Relaxed structures from a DFT study of gaseous MoO2Cl(OH); name: chloro(hydroxo)dioxomolybdenum

They can include metastable forms and fragments. An ion may have rearranged or come apart. Learned potentials proposed many of the starting structures.

The neutral form of MoO2Cl(OH) (1 Cl, 1 H, 1 Mo and 3 O atoms, singlet), relaxed in ωB97X-D3(BJ):
6
pbc="F F F"
Mo -0.245 0.148 -0.304
O 0.081 -1.005 -1.458
O -0.203 1.638 -1.041
Cl -2.299 -0.224 0.551
O 1.04 0.094 1.043
H 1.625 -0.651 1.208

The cation of MoO2Cl(OH) (1 Cl, 1 H, 1 Mo and 3 O atoms, charge +1, doublet), relaxed in ωB97X-D3(BJ):
6
pbc="F F F"
Mo -0.261 0.045 -0.279
O 0.318 -0.903 -1.48
O -0.294 1.673 -1.09
Cl -2.269 -0.597 0.257
O 0.825 0.061 1.144
H 1.681 -0.279 1.447

The anion of MoO2Cl(OH) (1 Cl, 1 H, 1 Mo and 3 O atoms, charge -1, doublet), relaxed in ωB97X-D3(BJ):
6
pbc="F F F"
Mo -0.089 0.088 -0.595
O 0.274 -1.139 -1.725
O -0.27 1.667 -1.219
Cl -1.834 -0.52 0.912
O 1.175 0.065 0.899
H 0.743 -0.162 1.729
